Relaxed surfaces of Pd3Hg7 (P21/m)

Miller indices refer to the conventional cell with roughly a = 8.9 Å, b = 6.5 Å, c = 16.5 Å, beta = 109.2°. A slab's termination, or an adsorbate's site, needn't be the most stable one. Unless it was free, the lattice is the bulk crystal's, which may come from another functional.

A (001) slab (28 Hg and 12 Pd atoms), relaxed in r2SCAN:
40
Lattice="6.5044 0 0 0 8.9875 0 0 0 27.8906" pbc="T T F"
Hg 3.459 4.56 7.171
Hg 6.298 4.56 7.171
Hg 0.034 8.82 7.161
Hg 3.219 8.82 7.161
Pd 1.626 6.594 7.382
Hg 3.27 2.308 9.272
Hg 6.486 2.308 9.272
Pd 4.878 0.104 9.421
Pd 1.626 4.531 9.375
Hg 0.046 6.859 9.584
Hg 3.207 6.859 9.584
Pd 1.626 2.586 11.63
Hg 3.262 0.363 11.683
Hg 6.494 0.363 11.683
Hg 3.274 4.775 11.679
Hg 6.483 4.775 11.679
Pd 4.878 7.077 11.731
Pd 1.626 0.593 13.923
Hg 0 2.83 13.945
Hg 3.252 2.83 13.945
Hg 0 7.324 13.945
Hg 3.252 7.324 13.945
Pd 4.878 5.068 13.968
Hg 0.022 0.886 16.211
Hg 3.23 0.886 16.211
Hg 0.01 5.297 16.208
Hg 3.242 5.297 16.208
Pd 1.626 7.571 16.159
Pd 4.878 3.075 16.261
Hg 3.298 7.79 18.307
Hg 6.459 7.79 18.307
Pd 4.878 1.129 18.516
Pd 1.626 5.557 18.47
Hg 0.018 3.353 18.619
Hg 3.234 3.353 18.619
Pd 4.878 8.054 20.508
Hg 0.207 1.101 20.719
Hg 3.045 1.101 20.719
Hg 3.286 5.828 20.729
Hg 6.471 5.828 20.729

A (001) slab with O added as an adsorbate (28 Hg, 1 O and 12 Pd atoms), relaxed in r2SCAN with the first 23 atoms held:
41
Lattice="6.5044 0 0 0 8.9875 0 0 0 27.8906" pbc="T T F"
Hg 3.459 4.56 5.921
Hg 6.298 4.56 5.921
Hg 0.034 8.82 5.911
Hg 3.219 8.82 5.911
Pd 1.626 6.594 6.132
Hg 3.27 2.308 8.022
Hg 6.486 2.308 8.022
Pd 1.626 4.531 8.125
Pd 4.878 0.104 8.171
Hg 0.046 6.859 8.334
Hg 3.207 6.859 8.334
Hg 3.262 0.363 10.433
Hg 6.494 0.363 10.433
Pd 1.626 2.586 10.38
Hg 3.274 4.775 10.429
Hg 6.483 4.775 10.429
Pd 4.878 7.077 10.481
Pd 1.626 0.593 12.673
Hg 0 2.83 12.695
Hg 3.252 2.83 12.695
Pd 4.878 5.068 12.718
Hg 0 7.324 12.695
Hg 3.252 7.324 12.695
Pd 1.626 7.611 14.921
Hg 0.008 0.894 14.96
Hg 3.244 0.894 14.96
Pd 4.878 3.102 14.974
Hg 0.006 5.345 14.964
Hg 3.246 5.345 14.964
Hg 3.312 7.808 17.098
Hg 6.445 7.808 17.098
Pd 1.626 5.595 17.248
Pd 4.878 1.159 17.262
Hg 3.277 3.424 17.327
Hg 6.479 3.424 17.327
Pd 4.878 8.226 19.301
Hg 0.226 1.231 19.416
Hg 3.027 1.231 19.416
Hg 0.188 5.835 19.52
Hg 3.065 5.835 19.52
O 4.878 6.39 20.492

A (001) slab with O added as an adsorbate (28 Hg, 1 O and 12 Pd atoms), relaxed in r2SCAN with the first 23 atoms held:
41
Lattice="6.5044 0 0 0 8.9875 0 0 0 27.8906" pbc="T T F"
Hg 3.459 4.56 5.921
Hg 6.298 4.56 5.921
Hg 0.034 8.82 5.911
Hg 3.219 8.82 5.911
Pd 1.626 6.594 6.132
Hg 3.27 2.308 8.022
Hg 6.486 2.308 8.022
Pd 1.626 4.531 8.125
Pd 4.878 0.104 8.171
Hg 0.046 6.859 8.334
Hg 3.207 6.859 8.334
Hg 3.262 0.363 10.433
Hg 6.494 0.363 10.433
Pd 1.626 2.586 10.38
Hg 3.274 4.775 10.429
Hg 6.483 4.775 10.429
Pd 4.878 7.077 10.481
Pd 1.626 0.593 12.673
Hg 0 2.83 12.695
Hg 3.252 2.83 12.695
Pd 4.878 5.068 12.718
Hg 0 7.324 12.695
Hg 3.252 7.324 12.695
Hg 3.257 0.877 14.944
Hg 3.207 5.269 14.912
Pd 1.632 7.598 14.928
Hg 0.069 0.904 15.033
Pd 4.891 3.077 14.992
Hg 0.006 5.332 14.967
Hg 3.538 7.664 16.941
Hg 6.426 3.413 17.225
Pd 1.677 5.599 17.182
Pd 4.824 1.111 17.251
Hg 0.186 7.904 17.251
Hg 3.159 3.323 17.394
Pd 4.979 8.024 19.28
Hg 2.85 0.785 19.373
O 0.158 3.503 19.399
Hg 6.277 5.672 19.533
Hg 3.123 6.006 19.51
Hg 0.019 1.27 19.606

A (001) slab with O2H added as an adsorbate (1 H, 28 Hg, 2 O and 12 Pd atoms), relaxed in r2SCAN with the first 23 atoms held:
43
Lattice="6.5044 0 0 0 8.9875 0 0 0 27.8906" pbc="T T F"
Hg 3.459 4.56 5.921
Hg 6.298 4.56 5.921
Hg 0.034 8.82 5.911
Hg 3.219 8.82 5.911
Pd 1.626 6.594 6.132
Hg 3.27 2.308 8.022
Hg 6.486 2.308 8.022
Pd 1.626 4.531 8.125
Pd 4.878 0.104 8.171
Hg 0.046 6.859 8.334
Hg 3.207 6.859 8.334
Hg 3.262 0.363 10.433
Hg 6.494 0.363 10.433
Pd 1.626 2.586 10.38
Hg 3.274 4.775 10.429
Hg 6.483 4.775 10.429
Pd 4.878 7.077 10.481
Pd 1.626 0.593 12.673
Hg 0 2.83 12.695
Hg 3.252 2.83 12.695
Pd 4.878 5.068 12.718
Hg 0 7.324 12.695
Hg 3.252 7.324 12.695
Hg 3.242 0.894 14.949
Pd 1.635 7.597 14.913
Hg 0.021 0.883 14.967
Pd 4.881 3.103 14.995
Hg 3.244 5.323 14.966
Hg 6.499 5.356 14.98
Hg 3.355 7.794 17.045
Pd 4.885 1.149 17.223
Pd 1.645 5.58 17.238
Hg 0.079 7.872 17.158
Hg 3.196 3.338 17.338
Hg 0.029 3.374 17.293
Pd 4.921 8.103 19.255
Hg 2.993 1.057 19.401
Hg 6.392 5.802 19.442
Hg 0.172 1.247 19.476
Hg 3.251 5.936 19.501
O 5.92 3.567 20.162
O 4.506 3.495 20.501
H 4.541 3.498 21.467

A (001) slab with O2H added as an adsorbate (1 H, 28 Hg, 2 O and 12 Pd atoms), relaxed in r2SCAN with the first 23 atoms held:
43
Lattice="6.5044 0 0 0 8.9875 0 0 0 27.8906" pbc="T T F"
Hg 3.459 4.56 5.921
Hg 6.298 4.56 5.921
Hg 0.034 8.82 5.911
Hg 3.219 8.82 5.911
Pd 1.626 6.594 6.132
Hg 3.27 2.308 8.022
Hg 6.486 2.308 8.022
Pd 1.626 4.531 8.125
Pd 4.878 0.104 8.171
Hg 0.046 6.859 8.334
Hg 3.207 6.859 8.334
Hg 3.262 0.363 10.433
Hg 6.494 0.363 10.433
Pd 1.626 2.586 10.38
Hg 3.274 4.775 10.429
Hg 6.483 4.775 10.429
Pd 4.878 7.077 10.481
Pd 1.626 0.593 12.673
Hg 0 2.83 12.695
Hg 3.252 2.83 12.695
Pd 4.878 5.068 12.718
Hg 0 7.324 12.695
Hg 3.252 7.324 12.695
Hg 6.501 0.878 14.948
Pd 1.628 7.608 14.929
Hg 3.261 0.874 14.955
Pd 4.877 3.105 14.992
Hg 6.498 5.349 14.973
Hg 3.267 5.365 14.969
Hg 3.318 7.809 17.098
Pd 1.616 5.596 17.21
Hg 0.051 7.906 17.171
Pd 4.874 1.161 17.267
Hg 0.051 3.353 17.279
Hg 3.206 3.368 17.293
Hg 6.282 5.66 19.311
Pd 4.826 8.076 19.275
Hg 2.98 1.141 19.411
Hg 0.155 1.475 19.448
Hg 3.245 5.801 19.463
O 6.077 8.7 20.949
O 0.747 7.831 21.056
H 0.89 7.856 22.012
